Relaxed structures from a DFT study of an O vacancy in a stack of monoclinic ZrO2(010) between TiN(001) electrodes with 5.5 more O per nm²

They can include metastable forms and reference structures, such as a clean host or a free molecule. Learned potentials proposed many of the starting structures, and made any amorphous part.

A periodic cell (N60O123Ti60Zr56), relaxed in r2SCAN:
299
Lattice="10.6607 0 0 3.6445 10.1684 0 0.5174 -0.2549 30.6042" pbc="T T T"
Ti 4.974 3.566 -0.002
Ti 5.799 7.665 0.035
N 11.211 2.224 0.146
Ti 9.846 6.624 0.074
N 6.091 9.817 0.13
N 8.911 0.392 0.214
N 4.815 1.27 0.175
N 7.188 3.001 0.185
N 3.027 3.853 0.217
N 5.384 5.586 0.21
N 11.932 6.364 0.153
N 3.652 8.107 0.209
N 10.196 8.909 0.241
N 9.54 4.663 0.269
N 7.82 7.205 0.252
N 0.335 0.047 2.247
Ti 8.95 0.466 2.216
N 6.854 0.881 2.219
Ti 4.764 1.307 2.21
N 2.703 1.726 2.232
Ti 11.295 2.117 2.162
N 9.231 2.553 2.241
Ti 7.176 2.977 2.237
N 5.086 3.425 2.193
Ti 3.005 3.785 2.249
N 11.624 4.25 2.192
N 7.469 5.1 2.243
N 3.337 5.984 2.202
N 9.873 6.778 2.23
N 5.733 7.679 2.212
Ti 3.658 8.154 2.232
N 12.25 8.5 2.204
N 8.118 9.347 2.193
Ti 6.028 9.85 2.204
Ti 9.549 4.621 2.273
Ti 5.392 5.538 2.28
Ti 11.945 6.371 2.262
Ti 7.806 7.214 2.292
Ti 10.197 8.951 2.279
N 4.775 1.295 4.332
N 11.3 2.142 4.343
N 7.162 2.989 4.345
Ti 5.081 3.407 4.348
Ti 11.631 4.251 4.328
Ti 3.339 5.969 4.321
N 11.935 6.373 4.347
Ti 5.716 7.672 4.324
N 10.177 8.917 4.346
Ti 8.107 9.361 4.336
N 6.035 9.775 4.333
Ti 0.322 0.042 4.398
N 8.918 0.451 4.357
Ti 6.853 0.88 4.374
Ti 2.696 1.714 4.388
Ti 9.242 2.554 4.402
N 3.022 3.842 4.35
N 9.55 4.67 4.372
Ti 7.473 5.092 4.362
N 5.405 5.541 4.355
Ti 9.864 6.779 4.358
N 7.789 7.223 4.368
N 3.656 8.087 4.357
Ti 12.251 8.503 4.359
Ti 4.773 1.275 6.433
Ti 7.171 2.997 6.446
Ti 5.392 5.559 6.44
Ti 11.953 6.353 6.445
Ti 7.742 7.223 6.439
Ti 10.161 8.905 6.416
N 0.311 0.025 6.533
Ti 8.919 0.447 6.472
N 6.843 0.868 6.505
N 2.7 1.71 6.497
Ti 11.292 2.177 6.492
N 9.235 2.561 6.54
N 5.088 3.398 6.483
Ti 2.995 3.861 6.457
N 11.623 4.264 6.495
Ti 9.571 4.657 6.475
N 7.478 5.097 6.493
N 3.342 5.964 6.525
N 9.846 6.785 6.494
N 5.71 7.651 6.506
Ti 3.674 8.058 6.46
N 12.245 8.499 6.498
N 8.1 9.334 6.48
Ti 6.027 9.733 6.46
N 5.429 5.481 8.44
N 11.902 6.426 8.442
N 4.773 1.303 8.499
N 11.301 2.161 8.539
N 7.146 2.978 8.51
N 3.032 3.763 8.468
N 10.17 8.881 8.459
N 6.027 9.785 8.477
N 8.895 0.438 8.582
Ti 2.675 1.682 8.635
Ti 5.07 3.364 8.636
N 9.566 4.648 8.559
Ti 9.825 6.76 8.642
N 7.752 7.221 8.56
N 3.653 8.085 8.579
Ti 0.28 0.009 8.746
Ti 6.841 0.914 8.661
Ti 9.263 2.598 8.72
Ti 12.167 8.472 8.679
Ti 8.174 9.299 8.693
Ti 7.399 5.091 8.753
Ti 3.448 6.046 8.866
Ti 11.771 4.395 9.022
Ti 5.715 7.697 8.989
O 2.404 5.322 10.312
O 9.978 6.464 10.51
O 8.45 9.442 10.476
O 10.747 0.293 10.634
O 6.966 1.003 10.589
O 2.516 1.592 10.608
O 4.992 3.416 10.582
O 7.492 4.925 10.562
O 4.624 6.384 10.552
O 11.98 8.564 10.583
O 9.171 2.459 10.724
O 11.168 3.934 10.732
O 5.989 8.533 10.665
Zr 8.795 0.272 11.434
Zr 9.25 4.628 11.482
Zr 3.437 0.029 11.636
Zr 11.406 2.111 11.741
Zr 3.696 4.667 11.689
Zr 6.304 2.454 11.939
Zr 10.783 7.513 12.074
Zr 5.358 7.377 12.202
O 4.711 1.292 12.656
O 10.008 1.114 12.915
O 2.395 3.599 12.907
O 9.252 6.169 12.888
O 7.724 3.644 12.983
O 3.851 6.168 13.012
O 10.38 3.601 13.116
O 6.845 8.769 13.136
O 12.181 8.881 13.074
O 2.04 1.04 13.157
O 7.417 1.112 13.163
O 5.065 3.717 13.178
O 4.221 8.669 13.242
O 9.581 8.698 13.175
O 6.546 6.228 13.338
O 11.842 6.288 13.263
Zr 3.601 2.343 14.13
Zr 8.159 7.379 14.123
Zr 8.952 2.348 14.159
Zr 13.39 7.481 14.173
Zr 11.61 4.618 14.549
Zr 6.313 4.631 14.632
Zr 5.413 9.683 14.638
Zr 10.77 9.705 14.598
O 3.478 0.641 15.29
O 2.595 5.724 15.349
O 8.771 0.658 15.381
O 7.977 5.722 15.379
O 2.159 3.219 15.619
O 4.82 3.239 15.665
O 7.5 3.226 15.693
O 10.174 3.252 15.667
O 3.96 8.333 15.733
O 6.637 8.324 15.729
O 9.314 8.325 15.688
O 11.967 8.319 15.691
O 0.808 0.662 16.012
O 6.116 0.667 15.972
O 5.308 5.728 16.023
O 10.64 5.724 15.981
Zr 3.594 4.639 16.741
Zr 8.947 4.618 16.776
Zr 8.077 9.701 16.751
Zr 13.401 9.727 16.785
Zr 6.215 2.336 17.204
Zr 11.562 2.352 17.2
Zr 5.379 7.431 17.226
Zr 10.708 7.416 17.204
O 4.504 1.25 17.907
O 9.854 1.271 17.933
O 3.667 6.337 17.923
O 9.012 6.333 17.927
O 2.333 3.717 18.216
O 12.144 8.802 18.248
O 5.001 3.721 18.325
O 7.665 3.716 18.257
O 10.337 3.734 18.324
O 4.15 8.818 18.347
O 6.818 8.805 18.263
O 9.481 8.812 18.32
O 7.162 1.246 18.654
O 1.837 1.253 18.656
O 6.321 6.331 18.675
O 11.654 6.333 18.663
Zr 3.557 2.328 19.365
Zr 8.886 2.332 19.38
Zr 8.043 7.409 19.378
Zr 13.378 7.414 19.379
Zr 6.267 4.61 19.824
Zr 11.596 4.619 19.821
Zr 5.417 9.702 19.83
Zr 10.741 9.698 19.82
O 3.505 0.603 20.516
O 8.824 0.605 20.519
O 2.673 5.68 20.513
O 8.004 5.676 20.517
O 2.157 3.22 20.922
O 4.824 3.21 20.868
O 10.146 3.22 20.864
O 3.978 8.293 20.88
O 6.638 8.298 20.938
O 9.307 8.294 20.868
O 11.969 8.299 20.925
O 7.488 3.221 20.958
O 0.809 0.61 21.267
O 6.166 0.592 21.288
O 5.338 5.672 21.302
O 10.656 5.678 21.292
Zr 3.601 4.593 21.991
Zr 8.926 4.594 22.009
Zr 8.069 9.676 21.993
Zr 13.407 9.688 21.985
Zr 6.211 2.328 22.434
Zr 11.533 2.344 22.423
Zr 5.368 7.397 22.445
Zr 10.691 7.407 22.421
O 4.501 1.222 23.133
O 3.636 6.309 23.141
O 8.955 6.325 23.139
O 9.817 1.231 23.174
O 2.323 3.721 23.483
O 7.673 3.709 23.54
O 10.327 3.721 23.534
O 4.111 8.776 23.523
O 6.787 8.767 23.484
O 9.451 8.783 23.528
O 12.116 8.793 23.464
O 4.998 3.7 23.554
O 1.83 1.232 23.81
O 7.168 1.263 23.884
O 6.278 6.297 23.937
O 11.638 6.312 23.882
Zr 3.532 2.305 24.576
Zr 8.904 2.323 24.641
Zr 7.99 7.358 24.606
Zr 13.323 7.363 24.585
Zr 5.325 9.72 25.018
Zr 10.698 9.708 24.977
Zr 6.286 4.559 25.107
Zr 11.61 4.617 25.082
O 3.351 0.608 25.726
O 7.937 5.711 25.837
O 8.66 0.687 25.878
O 2.632 5.673 25.871
O 3.855 8.29 26.048
O 4.835 3.12 26.085
O 2.191 3.16 26.141
O 10.219 3.272 26.057
O 9.223 8.282 26.085
O 11.9 8.37 26.095
O 6.505 8.337 26.202
O 5.899 0.539 26.343
O 11.258 0.657 26.318
O 7.528 3.229 26.31
O 10.584 5.826 26.421
O 5.209 5.584 26.481
Zr 7.918 9.658 27.192
Zr 13.323 9.65 27.245
Zr 3.61 4.402 27.29
Zr 9.082 4.658 27.287
Zr 5.128 7.319 27.53
Zr 6.216 2.12 27.57
Zr 11.559 2.239 27.641
Zr 10.594 7.622 27.599
O 4.431 1.113 28.387
O 4.207 8.905 28.473
O 10.026 3.288 28.587
O 2.053 3.767 28.644
O 2.073 0.801 28.687
O 7.418 0.949 28.708
O 10.201 0.955 28.705
O 5.256 3.494 28.72
O 3.884 5.976 28.673
O 12.253 8.366 28.651
O 9.126 8.756 28.675
O 7.762 4.782 28.782
O 10.121 6.143 28.825
O 6.56 7.551 28.826
Ti 0.743 -0.141 29.98
Ti 3.347 1.199 30.066
Ti 9.777 2.357 30.256
Ti 7.36 0.73 30.502
Ti 12.274 3.981 30.539
Ti 7.935 4.849 30.544
Ti 3.861 5.861 30.578
Ti 12.661 8.269 30.572
Ti 8.785 8.97 30.574
